Relaxed point defects in Mg2ZnBN3 (P63/mmc)

Each is one defect in a periodic cell, named by the atoms that it adds and removes. Nearby atoms may have rearranged, and its site needn't be the most stable one. Unless it was free, the lattice is the bulk crystal's, which may come from another functional.

One interstitial N atom (B18Mg36N55Zn18, charge -1), loosely relaxed in r2SCAN:
127
Lattice="10.3328 0 0 5.1664 8.9485 0 0 0 16.4794" pbc="T T T"
B 3.502 0.012 0.018
B 6.899 0.01 0.016
B 1.762 3.048 0.011
B 5.187 2.992 0.006
B 8.622 2.988 0.014
B 3.423 5.93 0.015
B 6.93 5.939 0.014
B 10.349 5.972 0.012
N 0.69 0.628 0.93
N 4.976 8.123 0.968
N 5.202 3.005 1.342
N 1.813 3.123 1.342
N 3.399 5.88 1.348
N 6.984 5.914 1.347
N 3.574 0.007 1.351
N 6.893 0.024 1.354
N 8.627 3.007 1.353
N 10.362 5.981 1.35
Mg 6.868 8.004 1.881
Mg 3.45 2.007 1.992
Mg 6.912 2.007 2.022
Mg 10.41 2.161 2.006
Mg 5.187 5.02 1.991
Mg 8.655 4.982 2.032
Mg 13.677 7.858 2.021
Mg 10.37 7.959 2.034
Mg 12.059 5.004 2.056
Zn 3.443 0.021 4.048
Zn 10.329 0.034 4.049
Zn 6.892 0.038 4.12
N 3.46 2.015 4.11
N 6.896 2.023 4.125
N 10.344 2.031 4.101
Zn 1.747 3.014 4.118
Zn 5.171 3.02 4.089
Zn 8.612 3.013 4.115
N 5.187 5.007 4.109
N 8.625 5.002 4.13
Zn 3.457 5.975 4.122
Zn 6.905 6.015 4.052
Zn 10.336 5.997 4.146
N 6.885 7.997 4.054
N 10.345 7.982 4.135
N 13.777 7.977 4.112
N 12.056 5.004 4.151
Mg 3.459 2.004 6.202
Mg 6.897 2.017 6.216
Mg 10.342 2.012 6.196
Mg 5.191 5.003 6.202
Mg 8.611 5.001 6.217
Mg 12.067 4.996 6.232
Mg 6.898 7.983 6.167
Mg 10.332 7.985 6.221
Mg 13.786 7.981 6.202
N 3.442 0.023 6.903
N 6.896 0.026 6.906
N 10.344 0.025 6.869
N 5.175 3.013 6.905
N 8.622 3.009 6.904
N 12.064 3 6.902
N 3.462 5.994 6.904
N 6.898 6.005 6.904
N 10.338 5.992 6.915
B 0.013 0.009 8.208
B 3.442 0.007 8.242
B 6.896 0.009 8.245
B 1.728 2.987 8.241
B 5.173 2.997 8.243
B 8.623 2.994 8.243
B 3.458 5.981 8.243
B 6.897 5.99 8.242
B 10.337 5.978 8.253
N 5.176 8.944 9.543
N 1.725 2.979 9.578
N 5.173 2.98 9.58
N 8.621 2.98 9.58
N 3.449 5.965 9.58
N 6.897 5.967 9.579
N 10.339 5.962 9.59
N 8.615 8.942 9.579
N 12.061 8.941 9.582
Mg 1.711 0.981 10.286
Mg 5.168 0.99 10.276
Mg 8.636 0.979 10.277
Mg 3.447 3.974 10.276
Mg 6.895 3.978 10.274
Mg 10.339 3.973 10.282
Mg 5.172 6.977 10.285
Mg 8.614 6.959 10.284
Mg 12.06 6.955 10.283
N 8.595 0.995 12.349
Zn 3.441 0.002 12.382
Zn 6.89 0.001 12.368
N 1.739 0.999 12.36
N 5.166 0.991 12.369
Zn 1.722 2.976 12.38
Zn 5.167 2.983 12.378
Zn 8.613 2.974 12.368
N 3.441 3.973 12.367
N 6.892 3.973 12.368
N 10.33 3.977 12.373
Zn 3.45 5.964 12.373
Zn 6.884 5.966 12.384
Zn 10.333 5.967 12.389
N 5.165 6.937 12.358
N 8.609 6.956 12.376
N 12.055 6.957 12.377
Zn 5.173 8.943 12.541
Mg 1.726 1.015 14.495
Mg 5.168 0.989 14.472
Mg 8.607 0.994 14.458
Mg 3.447 3.977 14.47
Mg 6.893 3.978 14.47
Mg 10.337 3.963 14.476
Mg 5.151 6.945 14.489
Mg 8.601 6.968 14.48
Mg 12.066 6.962 14.48
N 10.323 0.002 14.889
N 5.173 2.98 15.146
N 3.456 0.004 15.156
N 6.884 0.002 15.158
N 8.605 2.984 15.157
N 12.067 3.006 15.152
N 13.766 5.948 15.155
N 6.892 5.955 15.152
N 10.331 5.964 15.154
B 5.276 8.901 16.282

One interstitial N atom (B18Mg36N55Zn18, charge -3), loosely relaxed in r2SCAN:
127
Lattice="10.3328 0 0 5.1664 8.9485 0 0 0 16.4794" pbc="T T T"
B 6.886 0.002 0.009
B 0.401 0.234 0.001
B 1.724 2.508 0.003
B 5.18 2.992 0.018
B 8.603 2.991 0.017
B 3.443 5.965 0.004
B 6.891 5.96 0.018
B 10.331 5.966 0.009
N 1.718 0.99 0.055
N 6.892 0.003 1.344
N 12.067 3.089 1.336
N 3.45 5.962 1.339
N 10.336 5.963 1.344
N 8.719 8.9 1.317
N 15.4 8.891 1.335
N 5.189 2.993 1.355
N 8.609 2.99 1.354
N 6.897 5.96 1.355
Mg 10.41 1.948 1.938
Mg 3.392 1.952 1.941
Mg 6.897 8.047 1.934
Mg 6.899 1.977 2.003
Mg 5.162 4.984 2.002
Mg 8.628 4.979 2.003
Mg 12.061 4.963 1.953
Mg 10.331 7.959 1.952
Mg 13.783 7.954 1.954
Zn 3.451 0.002 3.973
Zn 1.73 2.985 3.95
Zn 6.891 5.992 4.05
Zn 5.166 8.947 3.95
N 3.458 1.993 4.1
N 6.898 1.993 4.109
N 10.344 1.989 4.099
Zn 5.162 2.98 4.051
Zn 8.636 2.973 4.054
N 5.174 4.977 4.108
N 8.612 4.973 4.107
N 12.06 4.981 4.104
Zn 10.341 5.968 4.062
Zn 13.773 5.97 4.067
N 6.895 7.963 4.098
N 10.345 7.952 4.102
N 13.774 7.952 4.105
Zn 12.058 8.943 4.064
Mg 3.44 1.985 6.17
Mg 6.895 1.991 6.192
Mg 10.351 1.982 6.169
Mg 5.174 4.974 6.191
Mg 8.614 4.972 6.19
Mg 12.059 4.958 6.181
Mg 6.893 7.97 6.17
Mg 10.328 7.96 6.181
Mg 13.792 7.961 6.182
N 0.007 0.002 6.898
N 3.447 0.002 6.897
N 6.892 0 6.908
N 1.727 2.978 6.899
N 5.169 2.983 6.908
N 8.618 2.981 6.908
N 3.448 5.964 6.908
N 6.893 5.971 6.908
N 10.336 5.965 6.908
B 3.445 0.003 8.234
B 6.888 0.001 8.247
B 10.332 0.002 8.235
B 1.723 2.984 8.236
B 5.163 2.983 8.247
B 8.616 2.982 8.247
B 6.889 5.974 8.247
B 10.333 5.968 8.247
B 13.776 5.967 8.246
N 3.443 0.004 9.57
N 6.883 0.003 9.585
N 10.326 0.002 9.571
N 5.161 2.986 9.585
N 8.61 2.986 9.585
N 12.051 2.989 9.572
N 6.885 5.973 9.585
N 10.329 5.97 9.585
N 13.772 5.969 9.585
Mg 1.717 0.995 10.303
Mg 5.148 0.99 10.311
Mg 8.617 0.99 10.309
Mg 3.428 3.973 10.31
Mg 6.885 3.98 10.302
Mg 10.341 3.973 10.31
Mg 5.161 6.976 10.309
Mg 8.606 6.979 10.31
Mg 12.05 6.962 10.304
N 1.707 0.994 12.345
Zn 6.879 0.009 12.435
N 5.162 0.997 12.39
N 8.595 0.995 12.389
Zn 5.157 2.981 12.431
Zn 8.615 2.979 12.435
N 3.443 3.979 12.39
N 6.883 3.976 12.384
N 10.323 3.981 12.39
Zn 3.447 5.961 12.441
Zn 6.883 5.973 12.431
Zn 10.32 5.964 12.436
N 5.159 6.951 12.388
N 8.602 6.955 12.389
N 12.049 6.959 12.387
Zn 3.422 0.011 12.542
Zn 10.334 0.003 12.517
Zn 1.718 2.971 12.517
Mg 1.707 0.997 14.5
Mg 5.128 0.965 14.537
Mg 8.635 0.961 14.537
Mg 3.392 3.964 14.538
Mg 6.883 3.98 14.486
Mg 10.376 3.966 14.538
Mg 5.146 7.005 14.536
Mg 8.618 7.007 14.536
Mg 12.047 6.962 14.496
N 12.051 3.055 15.131
N 13.768 5.967 15.149
N 8.661 8.921 15.11
N 15.427 8.913 15.129
N 6.88 0.002 15.153
N 5.177 2.995 15.161
N 8.592 2.994 15.159
N 6.884 5.953 15.16
N 10.327 5.968 15.153
B 3.037 0.239 16.47

One interstitial N atom (B18Mg36N55Zn18, charge -2, atomic moments summing to 0.8 μB), loosely relaxed in r2SCAN:
127
Lattice="10.3328 0 0 5.1664 8.9485 0 0 0 16.4794" pbc="T T T"
B 6.888 0.005 0.002
B 0.392 0.228 0
N 1.724 0.997 0.037
B 5.174 2.989 0.014
B 8.605 2.989 0.014
B 3.446 5.966 0.001
B 6.889 5.96 0.014
B 10.331 5.966 0.002
N 6.892 0.004 1.339
N 12.058 3.028 1.344
N 3.451 5.964 1.337
N 10.334 5.964 1.338
N 8.653 8.926 1.337
N 15.463 8.926 1.345
N 5.184 2.991 1.352
N 8.603 2.991 1.351
N 6.893 5.952 1.352
Mg 3.43 1.977 2.004
Mg 6.894 1.982 2.013
Mg 10.357 1.978 2.004
Mg 12.06 4.945 1.959
Mg 5.164 4.978 2.012
Mg 8.623 4.977 2.013
Mg 6.894 7.98 2.003
Mg 10.312 7.97 1.958
Mg 13.805 7.968 1.958
Zn 0.005 0.002 4.024
Zn 3.444 0.002 4.033
Zn 1.724 2.981 4.026
N 3.457 1.995 4.122
N 6.892 1.987 4.117
N 10.33 1.996 4.122
Zn 5.167 2.984 4.086
Zn 8.614 2.983 4.089
N 5.166 4.976 4.117
N 8.619 4.976 4.118
N 12.059 4.975 4.099
Zn 6.889 5.968 4.086
Zn 10.343 5.971 4.069
Zn 13.77 5.972 4.071
N 6.894 7.948 4.122
N 10.338 7.956 4.099
N 13.781 7.957 4.099
Zn 12.057 8.94 4.07
Mg 3.441 1.985 6.195
Mg 6.893 1.987 6.207
Mg 10.348 1.984 6.194
Mg 5.169 4.974 6.206
Mg 8.617 4.974 6.207
Mg 12.06 4.968 6.186
Mg 6.892 7.966 6.195
Mg 10.335 7.957 6.186
Mg 13.786 7.958 6.186
N 1.727 2.986 6.901
N 5.168 2.982 6.912
N 8.617 2.981 6.911
N 3.446 5.967 6.907
N 6.892 5.969 6.912
N 10.339 5.966 6.907
N 5.167 8.947 6.902
N 8.618 8.947 6.899
N 12.059 8.946 6.908
B 6.889 -0.001 8.246
B 5.165 2.984 8.25
B 8.613 2.983 8.249
B 12.056 2.994 8.238
B 6.888 5.971 8.25
B 10.335 5.969 8.246
B 13.775 5.969 8.246
B 8.62 8.946 8.236
B 15.491 8.946 8.238
N 3.45 -0.001 9.572
N 6.885 0.004 9.585
N 10.321 -0.001 9.575
N 5.162 2.987 9.588
N 8.609 2.986 9.587
N 12.052 2.997 9.574
N 6.885 5.971 9.588
N 10.33 5.97 9.584
N 13.773 5.97 9.584
Mg 1.719 0.997 10.258
Mg 5.158 0.994 10.298
Mg 8.61 0.994 10.298
Mg 3.435 3.979 10.298
Mg 6.885 3.98 10.297
Mg 10.334 3.979 10.298
Mg 5.161 6.968 10.298
Mg 8.608 6.968 10.297
Mg 12.051 6.963 10.297
N 1.716 0.993 12.305
Zn 3.439 0.002 12.439
Zn 6.883 0.007 12.424
Zn 10.331 0.001 12.433
N 5.163 0.996 12.384
N 8.601 0.994 12.384
Zn 5.16 2.982 12.419
Zn 8.613 2.98 12.419
Zn 12.052 2.981 12.434
N 3.441 3.978 12.384
N 6.884 3.977 12.384
N 10.324 3.979 12.383
Zn 3.447 5.962 12.426
Zn 6.884 5.971 12.419
Zn 10.324 5.964 12.423
N 5.16 6.955 12.385
N 8.604 6.955 12.382
N 12.05 6.959 12.385
Mg 1.715 0.997 14.387
Mg 5.128 0.968 14.518
Mg 8.641 0.967 14.519
Mg 3.398 3.963 14.519
Mg 6.884 3.98 14.484
Mg 10.37 3.964 14.517
Mg 5.154 7.008 14.52
Mg 8.614 7.005 14.517
Mg 12.05 6.962 14.489
N 6.885 0.003 15.146
N 12.05 3.014 15.127
N 10.329 5.969 15.146
N 13.772 5.97 15.144
N 8.63 8.937 15.12
N 15.472 8.939 15.13
N 5.171 2.991 15.157
N 8.598 2.991 15.156
N 6.885 5.959 15.157
B 3.053 0.228 16.473
B 1.723 2.532 16.477

One interstitial Mg atom (B18Mg37N54Zn18, charge +2), loosely relaxed in r2SCAN:
127
Lattice="10.3328 0 0 5.1664 8.9485 0 0 0 16.4794" pbc="T T T"
B 6.89 0.004 0.017
B 3.448 5.965 0.017
B 10.332 5.965 0.018
B 0.045 0.025 0.082
B 3.399 0.029 0.085
B 1.724 2.927 0.086
N 5.253 3.033 1.266
N 8.53 3.032 1.269
N 6.892 5.87 1.269
N 0.087 0.048 1.439
N 6.89 0.008 1.363
N 3.357 0.053 1.443
N 1.725 2.874 1.444
N 3.452 5.96 1.362
N 10.329 5.961 1.363
Mg 3.644 2.101 1.921
Mg 10.141 2.098 1.922
Mg 6.891 7.733 1.922
Mg 6.892 2.005 2.005
Mg 5.183 4.966 2.005
Mg 8.601 4.966 2.005
Mg 12.058 4.976 2.04
Mg 10.341 7.952 2.04
Mg 13.774 7.951 2.039
Mg 1.731 1.002 3.08
N 3.374 1.947 4.045
N 10.414 1.943 4.047
N 6.891 8.048 4.045
Zn 6.89 0.021 4.128
N 6.893 1.995 4.115
N 5.174 4.973 4.115
N 8.614 4.974 4.112
Zn 3.463 5.957 4.127
Zn 10.321 5.959 4.127
Zn 5.168 2.984 4.165
Zn 8.615 2.984 4.165
N 12.058 5.048 4.155
Zn 6.892 5.969 4.164
N 10.4 7.92 4.154
N 13.718 7.92 4.154
Zn 12.054 3.162 4.301
Zn 8.765 8.858 4.295
Zn 15.349 8.86 4.288
Mg 3.442 1.986 6.216
Mg 6.891 1.982 6.234
Mg 10.338 1.985 6.218
Mg 5.162 4.976 6.235
Mg 8.619 4.976 6.234
Mg 6.89 7.96 6.217
Mg 12.057 5.036 6.278
Mg 10.389 7.925 6.277
Mg 13.727 7.926 6.276
N 12.055 2.993 6.836
N 8.621 8.943 6.837
N 15.492 8.943 6.839
N 6.89 0.011 6.926
N 5.153 2.975 6.853
N 8.625 2.975 6.852
N 3.455 5.962 6.926
N 6.889 5.981 6.852
N 10.325 5.961 6.926
B 5.154 2.976 8.199
B 8.626 2.976 8.198
B 12.055 2.988 8.185
B 6.889 5.983 8.198
B 5.165 8.948 8.188
B 8.615 8.947 8.186
B 6.89 0.008 8.268
B 3.451 5.964 8.268
B 10.328 5.964 8.268
N 0.003 0.003 9.521
N 3.445 0.002 9.519
N 1.723 2.984 9.518
N 5.161 2.98 9.532
N 8.62 2.98 9.532
N 6.889 5.977 9.531
N 6.89 0.001 9.6
N 10.336 5.969 9.599
N 13.777 5.969 9.6
Mg 1.723 0.996 10.241
Mg 6.889 3.978 10.233
Mg 5.16 0.998 10.257
Mg 8.616 0.997 10.256
Mg 3.444 3.971 10.256
Mg 10.333 3.972 10.256
Mg 5.171 6.965 10.257
Mg 8.605 6.964 10.257
Mg 12.055 6.961 10.292
Zn 0 0 12.343
Zn 3.442 0 12.344
Zn 6.887 0 12.342
Zn 1.72 2.981 12.343
N 6.885 3.974 12.311
Zn 3.443 5.965 12.342
Zn 10.332 5.965 12.342
N 1.719 0.993 12.365
N 5.155 0.988 12.354
N 8.615 0.988 12.354
Zn 5.162 2.981 12.354
Zn 8.612 2.981 12.356
N 3.433 3.971 12.354
N 10.337 3.971 12.354
Zn 6.887 5.967 12.356
N 5.163 6.966 12.354
N 8.607 6.966 12.355
N 12.052 6.958 12.379
Mg 5.165 0.979 14.448
Mg 8.611 0.98 14.447
Mg 3.429 3.986 14.448
Mg 6.887 3.978 14.383
Mg 10.346 3.985 14.448
Mg 5.153 6.969 14.448
Mg 8.623 6.969 14.449
Mg 1.721 0.995 14.476
Mg 12.054 6.961 14.463
N 5.168 2.986 15.079
N 8.608 2.987 15.081
N 6.889 5.964 15.081
N 3.445 0.002 15.235
N 6.889 0.005 15.163
N 10.332 0.001 15.232
N 1.723 2.985 15.236
N 3.447 5.966 15.163
N 10.331 5.966 15.164
B 5.219 3.014 16.406
B 8.561 3.014 16.408
B 6.89 5.908 16.409

One interstitial Mg atom (B18Mg37N54Zn18, charge +1, atomic moments summing to 0.5 μB), loosely relaxed in r2SCAN:
127
Lattice="10.3328 0 0 5.1664 8.9485 0 0 0 16.4794" pbc="T T T"
B 6.889 0.003 0.008
B 3.447 5.965 0.007
B 10.334 5.966 0.008
B 0.047 0.027 0.067
B 3.398 0.029 0.071
B 1.724 2.926 0.073
N 5.26 3.036 1.245
N 8.524 3.036 1.247
N 6.892 5.864 1.248
N 0.085 0.048 1.423
N 6.89 0.007 1.352
N 3.357 0.053 1.427
N 1.725 2.875 1.429
N 3.451 5.961 1.351
N 10.331 5.963 1.352
Mg 3.649 2.104 1.922
Mg 10.135 2.1 1.921
Mg 6.889 7.728 1.921
Mg 6.891 2.005 2.009
Mg 5.182 4.966 2.009
Mg 8.601 4.966 2.008
Mg 12.058 4.976 2.044
Mg 10.34 7.953 2.043
Mg 13.772 7.951 2.041
Mg 1.73 1 3.081
N 3.366 1.943 4.048
N 10.419 1.939 4.045
N 6.89 8.054 4.045
Zn 6.89 0.029 4.125
N 6.892 2.001 4.118
Zn 5.162 2.981 4.147
Zn 8.623 2.98 4.146
N 5.179 4.969 4.117
N 8.606 4.969 4.116
Zn 3.47 5.953 4.124
Zn 6.891 5.978 4.147
Zn 10.314 5.956 4.124
N 12.056 5.06 4.157
N 10.409 7.913 4.156
N 13.705 7.913 4.155
Zn 12.056 3.172 4.282
Zn 8.773 8.855 4.278
Zn 15.341 8.856 4.268
Mg 3.443 1.987 6.212
Mg 6.891 1.981 6.23
Mg 10.338 1.985 6.212
Mg 5.161 4.977 6.23
Mg 8.619 4.976 6.23
Mg 6.889 7.96 6.212
Mg 12.057 5.03 6.273
Mg 10.385 7.927 6.272
Mg 13.731 7.928 6.27
N 6.891 0.009 6.939
N 5.156 2.977 6.869
N 8.624 2.976 6.868
N 12.055 2.992 6.86
N 3.453 5.963 6.94
N 6.89 5.98 6.868
N 10.327 5.962 6.939
N 8.62 8.944 6.861
N 15.493 8.944 6.861
B -0.001 0 8.208
B 5.156 2.977 8.213
B 8.625 2.977 8.212
B 12.056 2.987 8.207
B 6.89 5.981 8.212
B 8.615 8.948 8.207
B 6.891 0.006 8.279
B 3.451 5.965 8.279
B 10.329 5.964 8.279
N 0.003 0.003 9.543
N 3.444 0.003 9.542
N 1.723 2.983 9.542
N 5.162 2.982 9.547
N 8.618 2.981 9.546
N 6.89 5.974 9.547
N 6.89 0 9.613
N 10.336 5.969 9.612
N 13.776 5.969 9.613
Mg 1.722 0.995 10.247
Mg 6.889 3.978 10.237
Mg 5.161 0.999 10.26
Mg 8.617 1 10.26
Mg 3.445 3.971 10.26
Mg 10.332 3.971 10.26
Mg 5.173 6.964 10.26
Mg 8.604 6.964 10.259
Mg 12.055 6.961 10.295
Zn 0 0 12.348
Zn 3.442 0 12.348
Zn 6.887 -0.001 12.35
Zn 1.721 2.981 12.348
N 6.885 3.975 12.312
Zn 3.443 5.965 12.35
Zn 10.331 5.965 12.35
N 1.72 0.992 12.368
N 5.156 0.987 12.355
N 8.614 0.988 12.354
Zn 5.162 2.98 12.361
Zn 8.612 2.981 12.361
N 3.434 3.972 12.355
N 10.337 3.971 12.355
Zn 6.887 5.967 12.361
N 5.163 6.965 12.354
N 8.607 6.966 12.355
N 12.052 6.957 12.379
Mg 5.165 0.978 14.45
Mg 8.611 0.979 14.449
Mg 6.888 3.978 14.381
Mg 5.152 6.969 14.449
Mg 1.722 0.995 14.48
Mg 3.428 3.985 14.45
Mg 10.347 3.985 14.45
Mg 8.624 6.969 14.45
Mg 12.054 6.961 14.464
N 5.168 2.986 15.057
N 8.608 2.986 15.059
N 6.889 5.964 15.06
N 3.447 0 15.219
N 6.889 0.004 15.152
N 10.33 0 15.215
N 12.055 2.988 15.221
N 3.446 5.966 15.152
N 10.332 5.966 15.153
B 5.224 3.017 16.386
B 8.557 3.017 16.388
B 6.891 5.903 16.389

One interstitial Zn atom (B18Mg36N54Zn19, charge +2), loosely relaxed in r2SCAN:
127
Lattice="10.3328 0 0 5.1664 8.9485 0 0 0 16.4794" pbc="T T T"
N 6.886 0.003 1.332
N 10.331 0 1.344
N 5.184 2.994 1.326
N 8.584 2.998 1.324
N 12.051 2.978 1.345
N 6.886 5.937 1.326
N 3.443 5.965 1.331
N 10.329 5.964 1.331
N 8.607 8.947 1.346
Mg 3.494 2.017 1.911
Mg 10.277 2.019 1.914
Mg 6.886 7.893 1.917
Mg 6.886 1.985 1.976
Mg 5.158 4.974 1.976
Mg 8.617 4.977 1.976
Mg 12.054 4.994 1.979
Mg 10.354 7.942 1.98
Mg 13.755 7.944 1.979
Zn 1.723 1 3.778
Zn 6.889 0.037 4.104
N 3.403 1.97 4.094
N 6.885 1.995 4.102
N 10.371 1.977 4.095
Zn 5.191 3.001 4.087
Zn 8.571 3.004 4.087
N 5.166 4.97 4.103
N 8.604 4.973 4.103
N 12.053 5.112 4.119
Zn 6.881 5.925 4.09
Zn 3.474 5.954 4.1
Zn 10.296 5.951 4.102
N 10.44 7.896 4.123
N 13.678 7.901 4.121
N 6.891 8 4.096
Zn 8.828 8.796 4.248
Zn 15.284 8.822 4.244
Zn 12.041 3.27 4.257
Mg 3.467 2 6.245
Mg 6.885 1.986 6.226
Mg 10.301 2.003 6.248
Mg 5.158 4.974 6.227
Mg 8.615 4.977 6.227
Mg 6.885 7.92 6.249
Mg 12.054 5.048 6.262
Mg 10.393 7.922 6.266
Mg 13.718 7.924 6.263
N 12.05 2.998 6.805
N 8.616 8.939 6.812
N 15.488 8.943 6.814
N 6.887 0.011 6.909
N 5.164 2.983 6.861
N 8.601 2.987 6.861
N 3.448 5.964 6.91
N 6.885 5.957 6.863
N 10.324 5.962 6.91
B 5.168 2.983 8.207
B 8.608 2.987 8.207
B 12.055 2.995 8.156
B 6.89 5.963 8.209
B 8.618 8.943 8.163
B 15.494 8.945 8.165
B 6.891 0.011 8.252
B 3.451 5.965 8.252
B 10.329 5.964 8.253
N 0.009 0.003 9.496
N 3.447 0.004 9.495
N 1.728 2.985 9.488
N 5.171 2.984 9.539
N 8.616 2.986 9.539
N 6.895 5.969 9.541
N 6.895 0.002 9.582
N 3.446 5.97 9.583
N 10.342 5.968 9.583
Mg 1.727 0.998 10.228
Mg 5.162 0.994 10.247
Mg 8.624 0.996 10.246
Mg 3.445 3.973 10.246
Mg 6.891 3.978 10.244
Mg 10.341 3.97 10.246
Mg 5.173 6.967 10.246
Mg 8.613 6.968 10.246
Mg 12.058 6.964 10.274
Zn 3.448 0.001 12.342
Zn 10.333 0.004 12.343
N 1.723 0.991 12.328
N 5.165 0.996 12.335
N 8.609 0.991 12.336
Zn 1.721 2.98 12.346
Zn 5.167 2.985 12.343
Zn 8.614 2.981 12.34
N 3.438 3.971 12.335
N 6.891 3.974 12.33
N 10.335 3.975 12.336
Zn 3.449 5.964 12.334
Zn 6.886 5.964 12.344
Zn 10.331 5.968 12.335
N 5.169 6.966 12.335
N 8.603 6.962 12.335
Zn 12.053 8.944 12.337
N 12.057 6.953 12.354
Mg 1.727 0.996 14.433
Mg 5.173 0.996 14.427
Mg 8.614 0.996 14.429
Mg 3.45 3.98 14.429
Mg 6.891 3.977 14.417
Mg 10.339 3.98 14.429
Mg 5.172 6.959 14.428
Mg 8.616 6.961 14.429
Mg 12.06 6.962 14.437
N 0.008 0.003 15.143
N 3.451 0.004 15.144
N 6.896 0.006 15.135
N 1.729 2.984 15.144
N 5.176 2.987 15.129
N 8.613 2.989 15.127
N 3.454 5.968 15.134
N 6.897 5.962 15.128
N 10.337 5.967 15.134
B 0.001 0.001 16.476
B 3.447 0 16.476
B 6.891 0.005 16.467
B 1.723 2.983 16.476
B 5.183 2.992 16.46
B 8.595 2.995 16.459
B 6.891 5.945 16.46
B 3.448 5.966 16.467
B 10.334 5.965 16.466

One interstitial Zn atom (B18Mg36N54Zn19, charge +1, atomic moments summing to 0.6 μB), relaxed in r2SCAN:
127
Lattice="10.3328 0 0 5.1664 8.9485 0 0 0 16.4794" pbc="T T T"
N 6.887 0.002 1.333
N 5.168 2.985 1.33
N 8.6 2.986 1.33
N 12.05 3.063 1.255
N 3.443 5.965 1.333
N 6.884 5.958 1.33
N 10.327 5.964 1.333
N 8.675 8.906 1.257
N 15.431 8.911 1.26
Mg 3.433 1.984 1.899
Mg 10.338 1.987 1.9
Mg 6.888 7.962 1.9
Mg 6.886 1.985 1.991
Mg 5.161 4.973 1.99
Mg 8.612 4.974 1.99
Mg 12.053 5 1.984
Mg 10.355 7.941 1.984
Mg 13.755 7.943 1.986
Zn 1.722 0.997 3.55
Zn 6.889 0.035 4.108
N 6.889 1.997 4.109
Zn 5.178 2.991 4.092
Zn 8.594 2.993 4.092
N 5.171 4.971 4.108
N 8.607 4.972 4.106
N 12.054 5.079 4.125
Zn 6.887 5.949 4.093
Zn 3.473 5.952 4.107
Zn 10.302 5.95 4.107
N 10.421 7.905 4.125
N 13.695 7.909 4.126
N 3.432 1.984 4.151
N 10.344 1.987 4.156
Zn 12.052 3.211 4.245
N 6.89 7.967 4.157
Zn 8.802 8.834 4.243
Zn 15.309 8.842 4.249
Mg 6.885 1.995 6.219
Mg 5.168 4.968 6.219
Mg 8.604 4.969 6.219
Mg 3.459 1.998 6.256
Mg 10.312 2.001 6.259
Mg 12.053 5.033 6.255
Mg 6.887 7.933 6.26
Mg 10.382 7.925 6.255
Mg 13.723 7.925 6.255
N 6.885 0.012 6.908
N 5.169 2.986 6.89
N 8.598 2.987 6.89
N 12.051 3.004 6.854
N 3.45 5.96 6.908
N 6.884 5.956 6.89
N 10.319 5.96 6.907
N 8.625 8.937 6.855
N 15.478 8.938 6.854
B 6.89 0.01 8.248
B 5.173 2.987 8.231
B 8.604 2.988 8.231
B 12.056 3.001 8.199
B 3.452 5.963 8.249
B 6.889 5.959 8.231
B 10.326 5.963 8.248
B 8.625 8.942 8.2
B 15.487 8.942 8.199
N 0.002 0.001 9.532
N 3.453 0.001 9.533
N 1.728 2.991 9.532
N 6.895 0.004 9.581
N 5.172 2.985 9.565
N 8.615 2.986 9.565
N 3.449 5.969 9.581
N 6.894 5.968 9.565
N 10.339 5.969 9.58
Mg 1.725 0.997 10.238
Mg 5.165 0.996 10.257
Mg 8.62 0.997 10.258
Mg 3.446 3.975 10.257
Mg 6.891 3.979 10.261
Mg 10.338 3.974 10.257
Mg 5.172 6.966 10.258
Mg 8.612 6.966 10.257
Mg 12.058 6.962 10.269
N 1.723 0.991 12.314
N 5.168 0.996 12.337
N 8.606 0.994 12.337
Zn 5.167 2.985 12.339
Zn 8.613 2.983 12.339
N 3.443 3.976 12.337
N 6.889 3.974 12.346
N 10.331 3.978 12.337
Zn 3.447 5.966 12.34
Zn 6.888 5.964 12.339
Zn 10.333 5.968 12.34
N 5.167 6.959 12.337
N 8.607 6.956 12.337
Zn 12.054 8.946 12.34
Zn 0.001 0.002 12.355
Zn 3.447 0 12.356
Zn 1.722 2.981 12.357
N 12.055 6.957 12.352
Mg 1.726 0.997 14.405
Mg 5.179 1.001 14.424
Mg 8.607 1.001 14.424
Mg 3.458 3.984 14.423
Mg 6.892 3.98 14.433
Mg 10.328 3.984 14.423
Mg 5.17 6.952 14.424
Mg 8.615 6.952 14.423
Mg 12.058 6.962 14.442
N 0.006 0.003 15.066
N 3.45 0.003 15.063
N 6.895 0.007 15.135
N 1.728 2.987 15.061
N 5.176 2.988 15.133
N 8.612 2.988 15.132
N 3.452 5.968 15.135
N 6.894 5.965 15.132
N 10.336 5.967 15.135
B 12.056 3.038 16.397
B 8.656 8.923 16.399
B 15.458 8.925 16.401
B 6.891 0.006 16.471
B 5.174 2.988 16.467
B 8.604 2.988 16.467
B 3.449 5.966 16.471
B 6.889 5.959 16.467
B 10.33 5.965 16.47
